Relaxed structures: C2/c PrNbO4(110) on Fm-3m CaF2(111)

2 cells of PrNbO4(110) on 5 of CaF2(111), with [1-10] along [1-21]; the film is strained by +0.3% and −3.0% in the plane and +1.5% along its normal. The learned potential PET-MAD placed the film on the substrate, for up to three pairs of terminations. DFT then relaxed up to 6 Å on each side of the interface, with the rest of the substrate held and the rest of the film rigid, and the same atoms of each slab alone.

The interface (30 Ca, 60 F, 16 Nb, 64 O and 16 Pr atoms), relaxed in r2SCAN+rVV10:
186
Lattice="0 6.6465 0 -9.5934 -3.3233 0 0 0 51.84" pbc="T T F"
F -9.589 -3.321 6.806
F -7.67 0.002 6.806
F -3.833 0.002 6.806
F -5.752 3.325 6.806
F -1.914 3.325 6.806
Ca -7.673 -2.217 7.615
Ca -9.591 1.106 7.615
Ca -5.754 1.106 7.615
Ca -1.917 1.106 7.615
Ca -3.835 4.429 7.615
F -9.589 -1.108 8.405
F -5.752 -1.108 8.405
F -7.67 2.216 8.405
F -3.833 2.216 8.405
F -1.914 5.539 8.405
F -7.674 -2.216 9.947
F -5.756 1.107 9.947
F -1.918 1.107 9.947
F -3.837 4.43 9.947
F 0 4.43 9.947
Ca -5.76 -1.108 10.731
Ca -7.678 2.215 10.731
Ca -3.841 2.215 10.731
Ca -0.004 2.215 10.731
Ca -1.922 5.538 10.731
F -7.675 -0.002 11.52
F -3.837 -0.002 11.52
F -5.756 3.322 11.52
F -1.919 3.322 11.52
F 0 6.645 11.52
F -5.756 -1.108 13.091
F -7.675 2.215 13.091
F -3.837 2.216 13.091
F 0 2.215 13.091
F -1.919 5.539 13.091
Ca -7.675 0 13.874
Ca -3.837 0 13.874
Ca 0 0 13.874
Ca -5.756 3.323 13.874
Ca -1.919 3.323 13.874
F -7.675 -2.216 14.658
F -5.756 1.108 14.658
F -1.919 1.108 14.658
F -3.837 4.431 14.658
F 0 4.431 14.658
F -7.675 0 16.224
F -3.837 0 16.224
F 0 0 16.224
F -5.756 3.323 16.224
F -1.919 3.323 16.224
Ca -7.675 -2.216 17.008
Ca -5.756 1.108 17.008
Ca -1.919 1.108 17.008
Ca -3.837 4.431 17.008
Ca 0 4.431 17.008
F -5.756 -1.108 17.791
F -7.675 2.215 17.791
F -3.837 2.216 17.791
F 0 2.215 17.791
F -1.919 5.539 17.791
F -7.655 -2.187 19.342
F -1.944 1.096 19.335
F -5.754 1.096 19.351
F 0.001 4.422 19.361
F -3.845 4.454 19.365
Ca -3.921 2.211 20.128
Ca -0.007 2.179 20.059
Ca -7.668 2.278 20.138
Ca -1.897 5.571 20.148
Ca -5.712 -1.129 20.193
F -1.985 3.283 20.808
F -7.636 0.042 20.857
F -9.572 3.324 20.882
F -5.782 3.332 20.918
F -3.812 0.038 20.989
F -9.59 -1.132 22.327
F -1.825 5.492 22.473
F -5.632 -1.149 22.63
F -4.034 2.232 22.61
F -7.721 2.344 22.59
Ca -7.836 0.089 23.032
Ca -2.01 3.215 22.996
Ca -3.746 0.023 23.374
Ca -9.5 -3.208 23.504
F -1.855 1.138 23.847
Ca -5.766 3.309 23.753
F -7.602 -1.834 24.125
F -0.239 4.089 24.089
F -6.157 1.005 24.195
F -3.502 4.483 24.262
O -3.99 0.627 25.705
O -9.025 2.638 25.729
Pr -6.254 -0.531 26.077
O -6.171 3.666 26.188
Pr -1.475 4.407 26.157
O -1.297 2.054 26.573
O -3.523 3.353 26.796
O -8.226 -1.524 26.881
Nb -7.772 2.991 27.034
Nb -2.928 1.235 27.102
O -7.071 1.239 27.351
O -2.206 -0.476 27.473
O -5.162 -0.983 28.024
O -0.327 4.061 28.088
Nb -9.374 -1.053 28.331
Nb -4.544 3.905 28.291
O -3.949 1.651 28.696
O -8.736 3.376 28.685
O -6.081 3.171 29.124
O -1.249 1.508 29.262
O -3.229 4.251 29.532
O -8.036 -0.696 29.576
Pr -6.062 0.746 29.585
Pr -1.219 5.736 29.632
Pr -2.713 2.363 30.94
Pr -7.498 4.037 30.917
O -5.491 -1.157 30.979
O -0.715 3.828 31.012
O -2.652 -0.061 31.411
O -7.449 1.601 31.411
O -4.821 1.39 31.737
O -0.025 6.375 31.737
Nb -4.158 -0.889 32.234
Nb -8.955 0.772 32.234
O -8.372 -0.956 32.514
O -3.575 4.029 32.514
O -1.577 1.975 33.027
O -6.373 3.637 33.027
Nb -0.982 0.25 33.307
Nb -5.779 1.912 33.307
O -5.117 -0.368 33.805
O -0.32 4.617 33.805
O -2.49 -0.581 34.127
O -7.286 1.081 34.127
O -9.27 -2.786 34.578
Pr -7.225 -1.358 34.617
O -4.473 2.199 34.578
Pr -2.429 3.627 34.617
Pr -3.891 0.287 35.933
Pr -8.688 1.948 35.933
O -1.841 1.713 35.969
O -6.638 3.374 35.969
O -8.626 -0.492 36.421
O -3.83 4.492 36.421
O -5.999 -0.704 36.747
O -1.202 4.281 36.747
Nb -0.539 2.002 37.244
Nb -5.336 3.664 37.244
O -9.549 -3.05 37.524
O -4.753 1.935 37.524
O -2.755 -0.118 38.036
O -7.551 1.543 38.036
Nb -6.956 -0.182 38.317
Nb -2.16 4.803 38.317
O -1.498 2.524 38.814
O -6.295 4.185 38.814
O -8.464 -1.013 39.136
O -3.667 3.972 39.136
O -5.651 0.105 39.588
Pr -3.606 1.533 39.626
Pr -8.403 3.195 39.626
O -0.854 5.09 39.588
Pr -0.283 3.173 40.982
Pr -5.08 4.834 40.982
O -3.063 -0.334 41.062
O -7.86 1.327 41.062
O -0.266 0.747 41.399
O -5.062 2.408 41.399
O -2.38 2.214 41.946
O -7.177 3.875 41.946
Nb -1.76 0.024 42.335
Nb -6.556 1.686 42.335
O -5.955 -0.101 42.563
O -1.158 4.883 42.563
O -8.955 -0.591 43.196
O -4.158 4.394 43.196
Nb -8.196 -2.319 43.534
Nb -3.399 2.666 43.534
O -2.871 0.47 43.825
O -7.667 2.132 43.825
O -0.211 0.199 44.157
O -5.008 1.86 44.157
Pr -4.925 -0.502 44.494
Pr -0.129 4.483 44.494
O -7.032 -1.752 44.824
O -2.236 3.233 44.824

The strained slab of C2/c PrNbO4(110) alone (16 Nb, 64 O and 16 Pr atoms), relaxed in r2SCAN+rVV10:
96
Lattice="0 6.6465 0 -9.5934 -3.3233 0 0 0 33.6" pbc="T T F"
O -4.204 0.729 7.297
O -9.001 2.391 7.297
Pr -6.273 -0.532 7.679
Pr -1.477 4.453 7.678
O -1.417 2.095 7.997
O -6.213 3.757 7.997
O -8.376 -1.517 8.289
O -3.579 3.468 8.289
Nb -3.042 1.291 8.597
Nb -7.839 2.953 8.597
O -2.292 -0.437 8.93
O -7.088 1.224 8.93
O -5.238 -0.924 9.608
O -0.441 4.061 9.608
Nb -9.462 -1.068 9.795
Nb -4.665 3.917 9.795
O -4.052 1.73 10.194
O -8.848 3.392 10.195
O -1.366 1.534 10.724
O -6.163 3.195 10.725
O -8.133 -0.695 11.04
O -3.336 4.29 11.04
Pr -6.147 0.778 11.142
Pr -1.351 5.763 11.142
Pr -7.608 -2.577 12.45
Pr -2.811 2.408 12.45
O -5.61 -1.124 12.528
O -0.813 3.861 12.528
O -2.758 -0.026 12.939
O -7.555 1.636 12.939
O -4.928 1.424 13.265
O -0.131 6.409 13.265
Nb -4.264 -0.855 13.763
Nb -9.061 0.807 13.763
O -8.478 -0.922 14.042
O -3.681 4.063 14.042
O -1.683 2.01 14.555
O -6.48 3.671 14.555
Nb -1.088 0.285 14.835
Nb -5.885 1.946 14.835
O -5.223 -0.333 15.333
O -0.427 4.652 15.333
O -2.596 -0.546 15.655
O -7.393 1.115 15.655
O -9.376 -2.752 16.107
Pr -7.332 -1.324 16.145
O -4.579 2.233 16.107
Pr -2.535 3.661 16.145
Pr -3.998 0.321 17.461
O -1.947 1.747 17.497
Pr -8.794 1.983 17.461
O -6.744 3.409 17.497
O -8.733 -0.458 17.949
O -3.936 4.527 17.949
O -6.106 -0.669 18.275
O -1.309 4.316 18.275
Nb -0.645 2.037 18.773
Nb -5.442 3.698 18.773
O -0.062 0.308 19.052
O -4.859 1.969 19.052
O -2.861 -0.084 19.565
O -7.658 1.578 19.565
Nb -7.063 -0.147 19.845
Nb -2.266 4.838 19.845
O -1.605 2.558 20.343
O -6.401 4.22 20.343
O -8.57 -0.978 20.665
O -3.774 4.007 20.665
O -5.757 0.14 21.116
O -0.96 5.125 21.116
Pr -3.713 1.568 21.155
Pr -8.509 3.23 21.155
Pr -5.186 -1.778 22.51
Pr -0.39 3.207 22.51
O -3.17 -0.3 22.59
O -7.966 1.362 22.59
O -0.372 0.781 22.927
O -5.169 2.443 22.927
O -2.486 2.248 23.474
O -7.283 3.91 23.474
Nb -1.866 0.059 23.864
Nb -6.663 1.72 23.864
O -6.061 -0.067 24.092
O -1.264 4.918 24.092
O -9.061 -0.557 24.725
O -4.264 4.428 24.725
Nb -8.302 -2.285 25.062
Nb -3.505 2.7 25.062
O -2.977 0.505 25.354
O -7.774 2.166 25.354
O -0.317 0.233 25.685
O -5.114 1.895 25.685
Pr -5.032 -0.468 26.023
Pr -0.235 4.517 26.023
O -7.139 -1.717 26.352
O -2.342 3.268 26.352
